Relaxed crystal structures

Tl2Ta3S6 (R32), relaxed in r2SCAN+rVV10:
{"group": "R32", "cell": {"a": 5.808, "c": 24.149}, "sites": [["Tl", "6c", 0, 0, 0.1664], ["Ta", "3a", 0, 0, 0], ["Ta", "6c", 0, 0, 0.3332], ["S", "18f", 0.0002, 0.3315, 0.6028]]}

KTa3S6 (R32), relaxed in r2SCAN+rVV10:
{"group": "R32", "cell": {"a": 5.79, "c": 24.257}, "sites": [["K", "3b", 0, 0, 0.5], ["Ta", "3a", 0, 0, 0], ["Ta", "6c", 0, 0, 0.3335], ["S", "18f", -0.0003, 0.335, 0.6031]]}

Ta3SeS5 (P31m), relaxed in r2SCAN+rVV10:
{"group": "P31m", "cell": {"a": 5.86, "c": 6.036}, "sites": [["Ta", "3c", 0.3367, 0, 0], ["Se", "1a", 0, 0, 0.2787], ["S", "2b", "1/3", "2/3", 0.2513], ["S", "3c", 0.6678, 0, 0.7501]]}

KTa3S6 (R-3), relaxed in r2SCAN+rVV10:
{"group": "R-3", "cell": {"a": 5.832, "c": 24.071}, "sites": [["K", "3b", 0, 0, 0.5], ["Ta", "3a", 0, 0, 0], ["Ta", "6c", 0, 0, 0.3337], ["S", "18f", 0.3339, 0.003, 0.0636]]}

InTaS2 (P-6m2), relaxed in r2SCAN:
{"group": "P-6m2", "cell": {"a": 3.334, "c": 8.501}, "sites": [["Ta", "1a", 0, 0, 0], ["In", "1b", 0, 0, 0.5], ["S", "2h", "1/3", "2/3", 0.1831]]}

KTaS2 (R-3m), relaxed in r2SCAN:
{"group": "R-3m", "cell": {"a": 3.563, "c": 22.262}, "sites": [["K", "3a", 0, 0, 0], ["Ta", "3b", 0, 0, 0.5], ["S", "6c", 0, 0, 0.2318]]}

NaTa3S6 (R32), relaxed in r2SCAN+rVV10:
{"group": "R32", "cell": {"a": 5.779, "c": 21.802}, "sites": [["Na", "3b", 0, 0, 0.5], ["Ta", "3a", 0, 0, 0], ["Ta", "6c", 0, 0, 0.3331], ["S", "18f", 0.0001, 0.3349, 0.5957]]}
